Relaxed crystal structures

PF5 (P63/mmc), relaxed in r2SCAN+rVV10:
{"group": "P6_3/mmc", "cell": {"a": 5.397, "c": 5.934}, "sites": [["P", "2c", "1/3", "2/3", 0.25], ["F", "4f", "1/3", "2/3", 0.5186], ["F", "6h", 0.169, 0.338, 0.25]]}

TlPF6 (R-3), relaxed in r2SCAN+rVV10:
{"group": "R-3", "cell": {"a": 7.205, "c": 7.318}, "sites": [["P", "3a", 0, 0, 0], ["Tl", "3b", 0, 0, 0.5], ["F", "18f", 0.1518, -0.0514, 0.1282]]}

(CO2)(PF5)2 (R-3m), relaxed in r2SCAN+rVV10:
{"group": "R-3m", "cell": {"a": 5.39, "c": 23.832}, "sites": [["C", "3a", 0, 0, 0], ["O", "6c", 0, 0, 0.0487], ["P", "6c", 0, 0, 0.2319], ["F", "6c", 0, 0, 0.1651], ["F", "6c", 0, 0, 0.2989], ["F", "18h", 0.1645, -0.1645, 0.2319]]}

P3N3F6 (Pnma), relaxed in r2SCAN+rVV10:
{"group": "Pnma", "cell": {"a": 6.659, "b": 11.947, "c": 8.34}, "sites": [["P", "4c", 0.1277, 0.25, 0.0643], ["P", "8d", 0.8344, 0.1355, 0.9049], ["N", "4c", 0.7424, 0.25, 0.8474], ["N", "8d", 0.0273, 0.1366, 0.0138], ["F", "4c", 0.1585, 0.25, 0.248], ["F", "4c", 0.35, 0.25, 0.0157], ["F", "8d", 0.6702, 0.066, 0.9865], ["F", "8d", 0.8717, 0.0617, 0.7574]]}

P3N3F6 (Pnma), relaxed in r2SCAN:
{"group": "Pnma", "cell": {"a": 6.852, "b": 12.235, "c": 8.585}, "sites": [["P", "4c", 0.1187, 0.25, 0.0616], ["P", "8d", 0.8339, 0.1381, 0.9062], ["N", "4c", 0.7427, 0.25, 0.8524], ["N", "8d", 0.0216, 0.1393, 0.0115], ["F", "4c", 0.1465, 0.25, 0.2401], ["F", "4c", 0.3352, 0.25, 0.0154], ["F", "8d", 0.6755, 0.0689, 0.9848], ["F", "8d", 0.8706, 0.0669, 0.762]]}

(COS)(PF5)7 (P3m1), relaxed in r2SCAN+rVV10:
{"group": "P3m1", "cell": {"a": 10.821, "c": 5.955}, "sites": [["S", "1a", 0, 0, 0.13], ["C", "1a", 0, 0, 0.8696], ["O", "1a", 0, 0, 0.6744], ["P", "3d", 0.5, 0.5, -0.0006], ["F", "3d", 0.4984, 0.5016, 0.2668], ["F", "3d", 0.5021, 0.4979, 0.7317], ["F", "3d", 0.4181, 0.5819, -0.0068], ["F", "6e", 0.6641, 0.5828, 0.002], ["P", "3d", 0.1701, 0.8299, 0.4988], ["F", "3d", 0.1629, 0.8371, 0.7653], ["F", "3d", 0.1775, 0.8225, 0.233], ["F", "3d", 0.2517, 0.7483, 0.5215], ["F", "6e", 0.2515, 0.994, 0.4878], ["P", "1c", "2/3", "1/3", 0.5006], ["F", "1c", "2/3", "1/3", 0.7682], ["F", "1c", "2/3", "1/3", 0.2329], ["F", "3d", 0.7486, 0.2514, 0.5005]]}

(HCl)(PF5)7 (Amm2), relaxed in r2SCAN+rVV10:
{"group": "Amm2", "cell": {"a": 5.924, "b": 10.773, "c": 18.672}, "sites": [["P", "2a", 0, 0, 0], ["P", "2a", 0, 0, 0.4984], ["P", "2b", 0.5, 0, 0.1666], ["P", "4d", 0, 0.2474, 0.251], ["P", "4e", 0.5, 0.2499, 0.9164], ["H", "2b", 0.5, 0, 0.5943], ["Cl", "2b", 0.5, 0, 0.663], ["F", "2a", 0, 0, 0.4164], ["F", "2a", 0, 0, 0.9177], ["F", "2b", 0.5, 0, 0.2488], ["F", "4c", 0.231, 0, 0.1664], ["F", "4c", 0.269, 0, 0], ["F", "4c", 0.2696, 0, 0.4979], ["F", "4d", 0, 0.122, 0.5408], ["F", "4d", 0, 0.1236, 0.041], ["F", "4d", 0, 0.1238, 0.2924], ["F", "4d", 0, 0.1276, 0.7908], ["F", "4d", 0, 0.2495, 0.1686], ["F", "4e", 0.5, 0.1238, 0.1257], ["F", "4e", 0.5, 0.1265, 0.8752], ["F", "4e", 0.5, 0.1266, 0.3754], ["F", "4e", 0.5, 0.2482, 0.4988], ["F", "8f", 0.231, 0.2497, 0.9167], ["F", "8f", 0.2681, 0.2464, 0.2514]]}

(N2O)(PF5)7 (P3m1), relaxed in r2SCAN+rVV10:
{"group": "P3m1", "cell": {"a": 10.75, "c": 5.919}, "sites": [["N", "1a", 0, 0, 0.1544], ["N", "1a", 0, 0, -0.0357], ["O", "1a", 0, 0, 0.7647], ["P", "3d", 0.5, 0.5, 0], ["F", "3d", 0.4997, 0.5003, 0.2691], ["F", "3d", 0.5008, 0.4992, 0.7308], ["F", "3d", 0.4176, 0.5824, -0.0019], ["F", "6e", 0.6652, 0.5834, 0.0008], ["P", "3d", 0.1672, 0.8328, 0.4995], ["F", "3d", 0.1652, 0.8348, 0.7685], ["F", "3d", 0.1697, 0.8303, 0.2308], ["F", "3d", 0.2497, 0.7503, 0.5064], ["F", "6e", 0.2488, 0.9978, 0.4961], ["P", "1c", "2/3", "1/3", 0.5004], ["F", "1c", "2/3", "1/3", 0.7697], ["F", "1c", "2/3", "1/3", 0.2311], ["F", "3d", 0.7491, 0.2509, 0.5004]]}

(N2O)(CF4)2(PF5)5 (Cm), relaxed in r2SCAN+rVV10:
{"group": "Cm", "cell": {"a": 18.378, "b": 10.667, "c": 5.906, "beta": 90.65}, "sites": [["N", "2a", 0.0043, 0, 0.1371], ["N", "2a", 0.0028, 0, 0.9465], ["O", "2a", 0.0007, 0, 0.7463], ["P", "2a", 0.5004, 0, 0.0003], ["F", "2a", 0.5045, 0, 0.2682], ["F", "2a", 0.498, 0, 0.7313], ["F", "2a", 0.4168, 0, 0.0069], ["F", "4b", 0.5401, 0.1272, -0.0035], ["P", "4b", 0.2477, 0.2499, -0.0008], ["F", "4b", 0.2436, 0.2508, 0.2676], ["F", "4b", 0.2509, 0.2503, 0.73], ["F", "4b", 0.1641, 0.247, -0.0151], ["F", "4b", 0.2908, 0.3737, 0.0059], ["F", "4b", 0.2914, 0.1272, 0.0065], ["P", "2a", 0.1678, 0, 0.4943], ["F", "2a", 0.1696, 0, 0.2251], ["F", "2a", 0.167, 0, 0.7641], ["F", "2a", 0.2516, 0, 0.5014], ["F", "4b", 0.125, 0.1237, 0.4911], ["P", "2a", 0.6659, 0, 0.5002], ["F", "2a", 0.6652, 0, 0.2303], ["F", "2a", 0.6669, 0, 0.7705], ["F", "2a", 0.7495, 0, 0.5008], ["F", "4b", 0.6238, 0.1243, 0.5005], ["C", "4b", 0.4167, 0.2531, 0.5379], ["F", "4b", 0.4161, 0.2525, 0.7639], ["F", "4b", 0.4848, 0.2533, 0.4685], ["F", "4b", 0.3829, 0.3545, 0.4632], ["F", "4b", 0.383, 0.1519, 0.4615]]}

(N2O)(CF4)2(PF5)5 (R3m), relaxed in r2SCAN+rVV10:
{"group": "R3m", "cell": {"a": 5.459, "c": 64.077}, "sites": [["P", "3a", 0, 0, 0.6667], ["F", "3a", 0, 0, 0.642], ["F", "3a", 0, 0, 0.6916], ["F", "9b", 0.1627, -0.1627, 0.6668], ["P", "3a", 0, 0, 0.3781], ["F", "3a", 0, 0, 0.3531], ["F", "3a", 0, 0, 0.4029], ["F", "9b", -0.1625, 0.1625, 0.378], ["P", "3a", 0, 0, 0.7582], ["F", "3a", 0, 0, 0.7334], ["F", "3a", 0, 0, 0.7831], ["F", "9b", 0.1626, -0.1626, 0.7582], ["P", "3a", 0, 0, 0.4708], ["F", "3a", 0, 0, 0.446], ["F", "3a", 0, 0, 0.4957], ["F", "9b", -0.1626, 0.1626, 0.4708], ["P", "3a", 0, 0, 0.8506], ["F", "3a", 0, 0, 0.8257], ["F", "3a", 0, 0, 0.8754], ["F", "9b", 0.1627, -0.1627, 0.8505], ["C", "3a", 0, 0, 0.5583], ["F", "3a", 0, 0, 0.5374], ["F", "9b", -0.1321, 0.1321, 0.565], ["O", "3a", 0, 0, 0.9231], ["N", "3a", 0, 0, 0.9415], ["N", "3a", 0, 0, 0.9591], ["C", "3a", 0, 0, 0.2825], ["F", "3a", 0, 0, 0.3032], ["F", "9b", 0.1318, -0.1318, 0.2755]]}

(N2O)(CF4)2(PF5)5 (R3m), relaxed in r2SCAN+rVV10:
{"group": "R3m", "cell": {"a": 5.392, "c": 69.225}, "sites": [["P", "3a", 0, 0, 0.6667], ["F", "3a", 0, 0, 0.6439], ["F", "3a", 0, 0, 0.6898], ["F", "9b", 0.1648, -0.1648, 0.6669], ["P", "3a", 0, 0, 0.3758], ["F", "3a", 0, 0, 0.3528], ["F", "3a", 0, 0, 0.3989], ["F", "9b", -0.1644, 0.1644, 0.3758], ["O", "3a", 0, 0, 0.7285], ["N", "3a", 0, 0, 0.7456], ["N", "3a", 0, 0, 0.7618], ["P", "3a", 0, 0, 0.1166], ["F", "3a", 0, 0, 0.0936], ["F", "3a", 0, 0, 0.1396], ["F", "9b", 0.1645, -0.1645, 0.1166], ["P", "3a", 0, 0, 0.8267], ["F", "3a", 0, 0, 0.8037], ["F", "3a", 0, 0, 0.8497], ["F", "9b", -0.1645, 0.1645, 0.8267], ["P", "3a", 0, 0, 0.2029], ["F", "3a", 0, 0, 0.1798], ["F", "3a", 0, 0, 0.2258], ["F", "9b", 0.1646, -0.1646, 0.2028], ["C", "3a", 0, 0, 0.9078], ["F", "3a", 0, 0, 0.8885], ["F", "9b", -0.1337, 0.1337, 0.914], ["C", "3a", 0, 0, 0.2866], ["F", "3a", 0, 0, 0.3059], ["F", "9b", 0.1335, -0.1335, 0.2804]]}
